Relaxed crystal structures

ScAsO3 (R3m), relaxed in HSE06:
{"group": "R3m", "cell": {"a": 5.733, "c": 7.67}, "sites": [["Sc", "3a", 0, 0, 0], ["As", "3a", 0, 0, 0.3594], ["O", "9b", 0.1857, 0.8143, 0.8905]]}

ScAsO3 (Pnma), relaxed in HSE06:
{"group": "Pnma", "cell": {"a": 6.005, "b": 7.754, "c": 5.1}, "sites": [["Sc", "4b", 0, 0, 0.5], ["As", "4c", 0.0078, 0.25, 0.9784], ["O", "4c", 0.0524, 0.25, 0.3275], ["O", "8d", 0.1816, 0.0746, 0.8605]]}

CaZrO3 (Pnma), relaxed in HSE06:
{"group": "Pnma", "cell": {"a": 5.757, "b": 8.004, "c": 5.576}, "sites": [["Ca", "4c", 0.0498, 0.25, 0.4868], ["Zr", "4a", 0, 0, 0], ["O", "4c", 0.4593, 0.25, 0.6057], ["O", "8d", 0.2011, 0.5561, 0.6987]]}
